Relaxed surfaces of Fe5Si2B (I4/mcm)

Miller indices refer to the conventional cell with roughly a = 8.7 Å, c = 4.4 Å. A slab's termination, or an adsorbate's site, needn't be the most stable one. Unless it was free, the lattice is the bulk crystal's, which may come from another functional.

A (101) slab with H added as an adsorbate (12 B, 60 Fe, 1 H and 24 Si atoms, net moment 0.3 μB), relaxed in RPBE with the first 48 atoms held:
97
Lattice="6.5985 0 0 1.5019 13.0688 0 0 0 25.4944" pbc="T T F"
Fe 1.358 3.557 6.021
Fe 2.109 10.092 6.021
Si 5.048 0.577 6.349
Fe 5.708 4.733 6.275
Si 5.799 7.112 6.349
Fe 6.459 11.267 6.275
Fe 3.75 2.555 6.521
Fe 4.501 9.089 6.521
Si 3.203 4.839 6.705
Si 3.954 11.374 6.705
Fe 1.359 6.294 6.818
Fe 2.11 12.829 6.818
B 1.729 1.597 6.889
B 2.48 8.132 6.889
Fe 6.375 2.282 7.302
Fe 7.126 8.816 7.302
Fe 3.065 0.305 7.746
Fe 3.816 6.84 7.746
Si 7.097 4.366 8.243
Si 7.848 10.9 8.243
Fe 4.778 4.287 8.381
Fe 5.529 10.822 8.381
Fe 2.268 2.886 8.47
Fe 3.019 9.42 8.47
B 1.086 0.985 8.593
B 1.837 7.519 8.593
Fe 5.682 0.039 8.731
Fe 6.433 6.574 8.731
Si 4.392 1.944 8.874
Si 5.143 8.479 8.873
Fe 2.301 5.445 9.241
Fe 3.051 11.979 9.241
Fe 6.516 2.399 9.831
Fe 7.267 8.934 9.831
Si 4.431 5.897 10.123
Si 5.182 12.432 10.123
Fe 2.381 1.261 10.384
Fe 3.132 7.795 10.384
B 0.392 0.345 10.46
Fe 4.05 3.615 10.479
B 1.143 6.88 10.46
Fe 4.801 10.149 10.479
Fe 6.544 4.996 10.681
Fe 7.295 11.53 10.681
Si 1.708 3.488 10.864
Si 2.459 10.022 10.864
Fe 4.95 0.975 11.224
Fe 5.701 7.51 11.224
Fe 2.397 5.56 11.772
Fe 3.153 12.096 11.767
Si 5.642 3.048 12.131
Si 6.394 9.58 12.132
Fe 0.807 1.541 12.312
Fe 1.557 8.07 12.307
Fe 3.299 2.924 12.519
B 6.953 6.191 12.54
Fe 4.052 9.452 12.518
B 7.71 12.729 12.527
Fe 4.967 5.276 12.614
Fe 5.72 11.805 12.613
Si 2.92 0.639 12.87
Si 3.662 7.168 12.884
Fe 0.835 4.139 13.164
Fe 1.586 10.678 13.156
Fe 5.05 1.089 13.752
Fe 5.794 7.62 13.766
Si 2.955 4.595 14.129
Si 3.708 11.126 14.12
Fe 1.647 6.495 14.275
Fe 2.419 13.03 14.258
B 6.261 5.549 14.41
B 7.012 12.086 14.405
Fe 5.086 3.65 14.52
Fe 5.827 10.178 14.534
Fe 2.576 2.246 14.616
Fe 3.321 8.786 14.61
Si 0.253 2.166 14.746
Si 1.023 8.725 14.683
Fe 5.043 12.758 15.247
Fe 4.293 6.225 15.256
Fe 0.956 4.244 15.691
Fe 1.735 10.793 15.681
B 5.616 4.933 16.117
B 6.378 11.464 16.118
Fe 5.994 0.239 16.178
Si 4.141 1.675 16.302
Fe 6.733 6.787 16.251
Si 4.836 8.229 16.297
Fe 3.617 3.951 16.472
Fe 4.352 10.522 16.476
Si 2.324 5.896 16.589
Si 3.056 12.496 16.637
Fe 1.642 1.803 16.718
Fe 2.362 8.258 16.708
Fe 6.722 9.468 16.888
Fe 5.988 2.961 16.974
H 7.47 8.062 17.599

A (101) slab (12 B, 60 Fe and 24 Si atoms), relaxed in RPBE with the first 48 atoms held:
96
Lattice="6.5985 0 0 1.5019 13.0688 0 0 0 25.4944" pbc="T T F"
Fe 1.358 3.557 6.021
Fe 2.109 10.092 6.021
Si 5.048 0.577 6.349
Fe 5.708 4.733 6.275
Si 5.799 7.112 6.349
Fe 6.459 11.267 6.275
Fe 3.75 2.555 6.521
Fe 4.501 9.089 6.521
Si 3.203 4.839 6.705
Si 3.954 11.374 6.705
Fe 1.359 6.294 6.818
Fe 2.11 12.829 6.818
B 1.729 1.597 6.889
B 2.48 8.132 6.889
Fe 6.375 2.282 7.302
Fe 7.126 8.816 7.302
Fe 3.065 0.305 7.746
Fe 3.816 6.84 7.746
Si 7.097 4.366 8.243
Si 7.848 10.9 8.243
Fe 4.778 4.287 8.381
Fe 5.529 10.822 8.381
Fe 2.268 2.886 8.47
Fe 3.019 9.42 8.47
B 1.086 0.985 8.593
B 1.837 7.519 8.593
Fe 5.682 0.039 8.731
Fe 6.433 6.574 8.731
Si 4.392 1.944 8.874
Si 5.143 8.479 8.873
Fe 2.301 5.445 9.241
Fe 3.051 11.979 9.241
Fe 6.516 2.399 9.831
Fe 7.267 8.934 9.831
Si 4.431 5.897 10.123
Si 5.182 12.432 10.123
Fe 2.381 1.261 10.384
Fe 3.132 7.795 10.384
B 0.392 0.345 10.46
Fe 4.05 3.615 10.479
B 1.143 6.88 10.46
Fe 4.801 10.149 10.479
Fe 6.544 4.996 10.681
Fe 7.295 11.53 10.681
Si 1.708 3.488 10.864
Si 2.459 10.022 10.864
Fe 4.95 0.975 11.224
Fe 5.701 7.51 11.224
Fe 2.399 5.559 11.77
Fe 3.15 12.094 11.77
Si 5.642 3.047 12.131
Si 6.393 9.581 12.131
Fe 0.805 1.538 12.313
Fe 1.556 8.073 12.313
Fe 3.3 2.92 12.516
B 6.958 6.19 12.532
Fe 4.05 9.454 12.516
B 7.709 12.724 12.532
Fe 4.968 5.273 12.611
Fe 5.719 11.807 12.611
Si 2.918 0.637 12.872
Si 3.668 7.171 12.871
Fe 0.833 4.135 13.164
Fe 1.584 10.67 13.164
Fe 5.048 1.089 13.754
Fe 5.799 7.623 13.753
Si 2.956 4.589 14.122
Si 3.707 11.125 14.12
Fe 1.666 6.494 14.264
Fe 2.417 13.029 14.264
B 6.262 5.549 14.403
B 7.013 12.084 14.403
Fe 5.08 3.649 14.524
Fe 5.83 10.183 14.526
Fe 2.57 2.247 14.613
Fe 3.321 8.782 14.613
Si 0.25 2.169 14.749
Si 1.002 8.703 14.748
Fe 4.283 6.228 15.248
Fe 5.034 12.763 15.248
Fe 0.972 4.251 15.692
Fe 1.723 10.785 15.692
B 5.616 4.936 16.106
B 6.368 11.471 16.106
Fe 5.989 0.24 16.176
Fe 6.74 6.774 16.176
Si 4.145 1.694 16.289
Si 4.896 8.228 16.286
Fe 3.6 3.979 16.473
Fe 4.349 10.513 16.473
Si 2.301 5.955 16.645
Si 3.052 12.49 16.645
Fe 1.639 1.798 16.718
Fe 2.389 8.333 16.717
Fe 5.99 2.974 16.972
Fe 6.741 9.508 16.971
